Relaxed point defects in CoNi7Si8 (P-1)

Each is one defect in a periodic cell, named by the atoms that it adds and removes. Nearby atoms may have rearranged, and its site needn't be the most stable one. Unless it was free, the lattice is the bulk crystal's, which may come from another functional.

One interstitial Be atom (BeCo4Ni28Si32), relaxed in r2SCAN with the lattice free:
65
Lattice="4.1227 -3.8006 -6.7083 -8.245 7.5996 0.0051 6.8881 7.4971 -0.0004" pbc="T T T"
Si 4.717 -2.241 -6.028
Ni 2.965 0.633 -5.88
Si 5.215 0.828 -5.881
Si 0.783 1.478 -5.855
Ni 4.196 2.967 -5.892
Ni 6.417 4.394 -5.882
Si 8.683 4.584 -5.881
Ni 7.642 6.712 -5.882
Ni 0.073 6.8 -5.926
Ni 2.26 8.208 -5.856
Si 0.064 9.069 -5.885
Ni -1.183 4.472 -5.814
Si 1.109 4.663 -5.838
Si 4.188 5.229 -5.845
Si 4.505 8.369 -5.849
Ni 3.518 10.549 -5.818
Si 2.313 -0.963 -4.179
Si 2.714 2.233 -4.199
Si -1.682 2.684 -4.188
Si 5.755 2.835 -4.197
Ni 0.512 3.042 -4.18
Co -4.916 4.545 -4.193
Be -2.778 4.541 -4.193
Co 2.663 4.485 -4.2
Si 6.146 5.92 -4.177
Si -1.256 6.136 -4.171
Si 1.621 6.59 -4.177
Ni -3.644 6.812 -4.201
Ni 3.893 6.786 -4.197
Ni 6.15 8.159 -4.209
Ni -1.455 8.324 -4.198
Si 1.947 9.789 -4.195
Ni -0.225 10.619 -4.182
Ni -1.182 4.461 -2.567
Si 1.111 4.704 -2.552
Ni 3.517 10.548 -2.56
Ni 2.973 0.635 -2.521
Si 0.775 1.438 -2.538
Ni 4.196 2.965 -2.501
Ni 6.411 4.384 -2.505
Si 4.168 5.221 -2.545
Co 7.648 6.703 -2.527
Co 0.084 6.793 -2.472
Ni 2.27 8.211 -2.537
Si -3.025 8.42 -2.51
Si 4.516 8.363 -2.544
Si 0.062 9.033 -2.499
Si 0.434 12.226 -2.512
Si -3.548 5.353 -2.37
Si -1.81 2.878 -0.871
Ni 0.45 3.093 -0.94
Si -1.449 6.014 -0.87
Si 6.143 5.959 -0.864
Ni 3.902 6.798 -0.864
Ni 6.088 8.212 -0.9
Si 2.662 2.206 -0.842
Ni 2.678 4.481 -0.847
Si 1.648 6.611 -0.849
Si -5.965 6.687 -0.829
Ni -3.694 6.888 -0.76
Ni -1.449 8.284 -0.821
Si 2.002 9.754 -0.843
Si -2.453 10.407 -0.848
Ni -0.206 10.606 -0.833
Ni 1.967 12.012 -0.765
